Relaxed structures from a DFT study of an adatom of Li on free-standing monolayer h-BN

They can include metastable forms and reference structures, such as a clean host or a free molecule. Learned potentials proposed many of the starting structures, and made any amorphous part.

A slab (B81LiN81, charge +1), relaxed in rev-vdW-DF2:
163
Lattice="22.5838 0 0 -11.2919 19.5581 0 0 0 16" pbc="T T F"
B -2.51 8.693 7.049
B 0 8.693 7.046
B 2.51 8.693 7.049
N -2.51 10.141 7.044
N 0 10.141 7.039
N 2.51 10.141 7.044
B -3.764 10.865 7.048
B -1.255 10.866 7.039
B 1.255 10.866 7.039
B 3.764 10.865 7.048
N -3.765 12.315 7.047
N -1.255 12.315 7.036
N 1.255 12.315 7.036
N 3.765 12.315 7.047
B -2.509 13.038 7.041
B 0 13.039 7.035
B 2.509 13.038 7.041
N -2.51 14.488 7.043
N 0 14.488 7.037
N 2.51 14.488 7.043
B -1.254 15.212 7.041
B 1.254 15.212 7.041
N -1.255 16.662 7.046
N 1.255 16.662 7.046
B 0 17.386 7.047
B 5.029 0.005 7.117
B 7.533 0.003 7.076
B 10.039 0.002 7.058
B 12.545 0.002 7.058
B 15.051 0.003 7.076
B 17.555 0.005 7.117
N 5.02 1.45 7.115
N 7.529 1.45 7.08
N 10.038 1.449 7.064
N 12.546 1.449 7.063
N 15.055 1.45 7.08
N 17.564 1.45 7.115
N 0 1.452 7.125
B -1.262 2.184 7.121
B 1.262 2.184 7.121
B 3.773 2.179 7.12
B 6.28 2.177 7.092
B 8.786 2.175 7.071
B 11.292 2.175 7.064
B 13.798 2.175 7.071
B 16.304 2.177 7.092
B 18.81 2.179 7.12
N -1.256 3.621 7.096
N 1.256 3.621 7.096
N 3.765 3.622 7.096
N 6.275 3.622 7.084
N 8.783 3.622 7.072
N 11.292 3.622 7.067
N 13.8 3.622 7.072
N 16.309 3.622 7.084
N 18.818 3.622 7.096
B 5.024 4.349 7.083
B 7.531 4.348 7.075
B 10.038 4.347 7.069
B 12.545 4.347 7.069
B 15.052 4.348 7.075
B 17.56 4.349 7.083
B -2.514 4.351 7.087
B 0 4.351 7.083
B 2.514 4.351 7.087
N -2.51 5.794 7.07
N 0 5.793 7.066
N 2.51 5.794 7.07
N 5.02 5.795 7.072
N 7.529 5.795 7.072
N 10.038 5.795 7.071
N 12.546 5.795 7.071
N 15.055 5.795 7.071
N 17.564 5.795 7.072
B -3.767 6.521 7.065
B -1.256 6.521 7.061
B 1.256 6.521 7.061
B 3.767 6.521 7.065
B 6.276 6.52 7.069
B 8.784 6.519 7.071
B 11.292 6.518 7.073
B 13.8 6.519 7.071
B 16.308 6.52 7.068
N -3.765 7.968 7.057
N -1.255 7.967 7.051
N 1.255 7.967 7.051
N 3.765 7.968 7.057
N 6.274 7.968 7.065
N 8.783 7.967 7.074
N 11.292 7.967 7.078
N 13.801 7.967 7.073
N 16.31 7.968 7.065
B -5.02 8.692 7.058
B 5.02 8.692 7.058
B 7.529 8.69 7.07
B 10.037 8.689 7.079
B 12.546 8.689 7.079
B 15.055 8.69 7.07
N -5.02 10.141 7.056
N 5.019 10.141 7.056
N 7.529 10.14 7.073
N 10.038 10.14 7.089
N 12.546 10.14 7.089
N 15.055 10.14 7.073
B -6.273 10.862 7.065
B 6.273 10.862 7.065
B 8.782 10.86 7.086
B 11.292 10.858 7.099
B 13.801 10.86 7.086
N -6.274 12.314 7.069
N 6.274 12.314 7.069
N 8.783 12.313 7.098
N 11.292 12.313 7.121
N 13.8 12.313 7.098
B -7.526 13.032 7.086
B -5.018 13.037 7.057
B 5.018 13.037 7.057
B 7.526 13.032 7.086
B 10.036 13.027 7.123
B 12.547 13.027 7.123
N -7.529 14.487 7.094
N -5.02 14.488 7.061
N 5.02 14.488 7.061
N 7.529 14.487 7.094
B -8.777 15.2 7.12
B -6.269 15.209 7.078
B -3.762 15.212 7.054
B 3.762 15.212 7.054
B 6.269 15.209 7.079
B 8.777 15.2 7.12
N -8.78 16.659 7.124
N -6.273 16.662 7.091
N -3.764 16.662 7.062
N 3.764 16.662 7.062
N 6.273 16.662 7.091
N 8.78 16.659 7.124
B -7.515 17.386 7.118
B -5.012 17.387 7.08
B -2.507 17.386 7.055
B 2.507 17.386 7.055
B 5.012 17.387 7.081
B 7.515 17.386 7.118
N -5.018 18.835 7.091
N -2.509 18.835 7.062
N 0 18.835 7.053
N 2.509 18.835 7.062
N 5.018 18.835 7.091
B 0 0.025 7.161
B 2.528 0.011 7.19
B 20.056 0.011 7.19
N 2.51 1.448 7.153
N 20.073 1.448 7.153
N 10.038 14.487 7.155
N 12.546 14.487 7.155
B 11.292 15.19 7.192
B -10.016 17.373 7.161
B 10.016 17.373 7.161
N -7.528 18.835 7.151
N 7.528 18.835 7.151
N 11.292 16.666 7.266
N -10.042 18.831 7.266
N 10.042 18.831 7.266
Li 11.292 18.109 8.965

A slab (B81LiN81, net moment 1 μB), relaxed in r2SCAN+rVV10:
163
Lattice="22.4948 0 0 -11.2474 19.4811 0 0 0 16" pbc="T T F"
B -0.004 0.005 6.258
B 2.496 0.004 6.265
B 4.995 0.004 6.276
B 7.494 0.004 6.283
B 9.994 0.004 6.287
B 12.493 0.004 6.288
B 14.992 0.004 6.286
B 17.491 0.004 6.28
B 19.99 0.004 6.268
N -0.004 1.447 6.266
N 2.495 1.447 6.27
N 4.995 1.447 6.277
N 7.494 1.447 6.283
N 9.994 1.447 6.286
N 12.493 1.447 6.288
N 14.992 1.447 6.287
N 17.492 1.447 6.283
N 19.991 1.447 6.274
B -1.254 2.169 6.274
B 1.246 2.169 6.272
B 3.745 2.169 6.276
B 6.245 2.168 6.281
B 8.744 2.168 6.285
B 11.243 2.168 6.287
B 13.743 2.168 6.288
B 16.242 2.168 6.287
B 18.741 2.168 6.281
N -1.254 3.611 6.28
N 1.246 3.611 6.278
N 3.745 3.611 6.279
N 6.244 3.611 6.281
N 8.744 3.611 6.284
N 11.243 3.611 6.286
N 13.743 3.611 6.288
N 16.242 3.611 6.288
N 18.741 3.611 6.285
B -2.504 4.333 6.285
B -0.004 4.333 6.281
B 2.495 4.333 6.28
B 4.995 4.333 6.281
B 7.494 4.333 6.282
B 9.994 4.333 6.285
B 12.493 4.333 6.287
B 14.992 4.333 6.289
B 17.492 4.333 6.288
N -2.504 5.776 6.288
N -0.004 5.776 6.285
N 2.495 5.776 6.283
N 4.995 5.776 6.282
N 7.494 5.776 6.282
N 9.994 5.776 6.284
N 12.493 5.776 6.287
N 14.992 5.776 6.289
N 17.492 5.776 6.289
B -3.753 6.497 6.289
B -1.254 6.497 6.287
B 1.246 6.497 6.285
B 3.745 6.497 6.283
B 6.244 6.497 6.282
B 8.744 6.497 6.283
B 11.243 6.497 6.285
B 13.743 6.497 6.288
B 16.242 6.497 6.29
N -3.753 7.94 6.29
N -1.254 7.94 6.289
N 1.246 7.94 6.286
N 3.745 7.94 6.284
N 6.244 7.94 6.282
N 8.744 7.94 6.282
N 11.243 7.94 6.283
N 13.743 7.94 6.287
N 16.242 7.94 6.289
B -5.003 8.662 6.29
B -2.504 8.662 6.29
B -0.004 8.662 6.288
B 2.495 8.662 6.286
B 4.995 8.662 6.283
B 7.494 8.662 6.281
B 9.994 8.662 6.282
B 12.493 8.662 6.284
B 14.992 8.662 6.288
N -5.003 10.105 6.289
N -2.504 10.105 6.29
N -0.004 10.105 6.289
N 2.495 10.105 6.286
N 4.995 10.105 6.283
N 7.494 10.105 6.28
N 9.994 10.105 6.28
N 12.493 10.105 6.282
N 14.992 10.105 6.286
B -6.253 10.827 6.287
B -3.753 10.827 6.29
B -1.254 10.827 6.29
B 1.246 10.827 6.288
B 3.745 10.827 6.285
B 6.244 10.827 6.281
B 8.744 10.826 6.279
B 11.243 10.826 6.279
B 13.743 10.826 6.283
N -6.253 12.27 6.285
N -3.753 12.27 6.289
N -1.254 12.27 6.29
N 1.246 12.27 6.288
N 3.745 12.27 6.285
N 6.244 12.27 6.28
N 8.744 12.27 6.276
N 11.243 12.269 6.275
N 13.743 12.27 6.279
B -7.502 12.991 6.28
B -5.003 12.991 6.286
B -2.504 12.991 6.289
B -0.004 12.991 6.289
B 2.495 12.991 6.287
B 4.995 12.991 6.282
B 7.494 12.991 6.277
B 9.993 12.991 6.273
B 12.493 12.991 6.274
N -7.503 14.434 6.275
N -5.003 14.434 6.284
N -2.504 14.434 6.289
N -0.004 14.434 6.289
N 2.495 14.434 6.287
N 4.995 14.434 6.282
N 7.494 14.434 6.274
N 9.994 14.434 6.267
N 12.493 14.434 6.267
B -8.752 15.155 6.268
B -6.253 15.156 6.279
B -3.753 15.156 6.286
B -1.254 15.156 6.289
B 1.246 15.156 6.289
B 3.745 15.156 6.285
B 6.244 15.156 6.277
B 8.744 15.155 6.267
B 11.243 15.154 6.262
N -8.752 16.599 6.26
N -6.253 16.599 6.276
N -3.753 16.599 6.285
N -1.254 16.599 6.289
N 1.246 16.599 6.289
N 3.745 16.599 6.285
N 6.244 16.599 6.277
N 8.744 16.599 6.262
N 11.243 16.599 6.254
B -10.001 17.32 6.254
B -7.502 17.32 6.269
B -5.003 17.32 6.281
B -2.504 17.32 6.287
B -0.004 17.32 6.289
B 2.495 17.32 6.288
B 4.995 17.32 6.282
B 7.494 17.32 6.271
B 9.992 17.32 6.255
N -10.002 18.763 6.256
N -7.502 18.763 6.269
N -5.003 18.763 6.28
N -2.504 18.763 6.286
N -0.004 18.763 6.289
N 2.495 18.763 6.288
N 4.995 18.763 6.283
N 7.494 18.763 6.273
N 9.993 18.763 6.258
Li 11.358 17.729 9.746

A slab (B81LiN81, net moment 1 μB), relaxed in rev-vdW-DF2:
163
Lattice="22.5838 0 0 -11.2919 19.5581 0 0 0 16" pbc="T T F"
B 5.02 0.001 6.745
B 7.528 0 6.743
B 10.037 0 6.741
B 12.546 0 6.738
B 15.055 0.001 6.736
B 17.561 0.002 6.74
N 5.019 1.449 6.746
N 7.528 1.449 6.743
N 10.037 1.449 6.741
N 12.546 1.449 6.739
N 15.055 1.449 6.737
N 17.564 1.449 6.74
B 3.766 2.174 6.749
B 6.274 2.174 6.745
B 8.783 2.173 6.743
B 11.292 2.173 6.741
B 13.8 2.174 6.739
B 16.309 2.174 6.74
B 18.816 2.175 6.747
N 3.765 3.622 6.748
N 6.274 3.622 6.745
N 8.783 3.622 6.743
N 11.292 3.622 6.741
N 13.801 3.622 6.74
N 16.31 3.622 6.74
N 18.819 3.622 6.745
B 2.511 4.347 6.75
B 5.019 4.347 6.747
B 7.528 4.346 6.745
B 10.037 4.346 6.742
B 12.546 4.346 6.741
B 15.055 4.347 6.741
B 17.564 4.347 6.744
N -2.509 5.795 6.749
N 2.51 5.795 6.749
N 5.019 5.795 6.746
N 7.528 5.795 6.744
N 10.037 5.795 6.742
N 12.546 5.795 6.741
N 15.056 5.795 6.742
N 17.565 5.795 6.744
B -3.764 6.519 6.747
B 1.255 6.519 6.75
B 3.764 6.52 6.747
B 6.274 6.519 6.745
B 8.783 6.519 6.742
B 11.292 6.519 6.741
B 13.801 6.519 6.741
B 16.31 6.52 6.743
N -3.764 7.968 6.747
N -1.255 7.968 6.749
N 1.255 7.968 6.748
N 3.764 7.968 6.745
N 6.273 7.968 6.742
N 8.783 7.968 6.74
N 11.292 7.968 6.74
N 13.801 7.968 6.741
N 16.31 7.968 6.743
B -5.019 8.693 6.745
B -2.509 8.692 6.748
B 0 8.692 6.748
B 2.51 8.693 6.746
B 5.019 8.692 6.743
B 7.528 8.692 6.74
B 10.037 8.692 6.739
B 12.546 8.692 6.74
B 15.056 8.692 6.742
N -5.019 10.141 6.744
N -2.509 10.141 6.747
N 0 10.141 6.747
N 2.509 10.141 6.744
N 5.019 10.141 6.74
N 7.528 10.141 6.737
N 10.037 10.141 6.736
N 12.546 10.141 6.737
N 15.056 10.141 6.74
B -6.273 10.866 6.742
B -3.764 10.866 6.745
B -1.255 10.866 6.747
B 1.255 10.866 6.745
B 3.764 10.866 6.742
B 6.273 10.865 6.738
B 8.783 10.865 6.736
B 11.292 10.865 6.736
B 13.801 10.865 6.739
N -6.274 12.314 6.741
N -3.764 12.314 6.744
N -1.255 12.314 6.745
N 1.255 12.314 6.743
N 3.764 12.315 6.739
N 6.273 12.314 6.735
N 8.783 12.314 6.733
N 11.292 12.314 6.734
N 13.801 12.314 6.737
B -7.528 13.038 6.739
B -5.019 13.039 6.743
B -2.509 13.039 6.744
B 0 13.039 6.744
B 2.509 13.039 6.741
B 5.019 13.038 6.736
B 7.528 13.037 6.733
B 10.037 13.037 6.734
B 12.547 13.037 6.736
N -7.528 14.488 6.74
N -5.019 14.488 6.742
N -2.509 14.488 6.743
N 0 14.488 6.742
N 2.51 14.488 6.739
N 5.019 14.488 6.735
N 7.528 14.487 6.731
N 10.037 14.487 6.734
N 12.546 14.487 6.736
B -8.782 15.211 6.741
B -6.273 15.212 6.742
B -3.764 15.212 6.743
B -1.255 15.212 6.742
B 1.255 15.212 6.74
B 3.764 15.212 6.737
B 6.273 15.211 6.734
B 8.782 15.208 6.736
B 11.292 15.208 6.74
N -8.783 16.661 6.744
N -6.274 16.661 6.742
N -3.764 16.661 6.742
N -1.255 16.661 6.741
N 1.255 16.661 6.738
N 3.764 16.661 6.735
N 6.274 16.661 6.734
N 8.783 16.66 6.744
N 11.292 16.66 6.75
B -7.527 17.385 6.745
B -5.018 17.385 6.743
B -2.509 17.385 6.742
B 0 17.385 6.74
B 2.509 17.385 6.737
B 5.018 17.385 6.735
B 7.525 17.383 6.745
N -7.528 18.834 6.744
N -5.018 18.834 6.743
N -2.509 18.834 6.741
N 0 18.834 6.739
N 2.509 18.834 6.736
N 5.018 18.834 6.734
N 7.528 18.834 6.746
B 0.01 0.005 6.783
B 2.513 0.002 6.751
B 20.065 0.005 6.777
N 0 1.449 6.76
N 2.51 1.449 6.75
N 20.074 1.449 6.755
B -1.255 2.176 6.76
B 1.258 2.175 6.754
N -1.255 3.621 6.753
N 1.255 3.622 6.75
B -2.51 4.347 6.75
B 0.001 4.347 6.753
N 0 5.794 6.751
B -1.255 6.519 6.75
B -10.035 17.383 6.754
B 10.037 17.373 6.775
N -10.037 18.834 6.757
N 10.037 18.833 6.868
Li 10.033 18.824 9.269
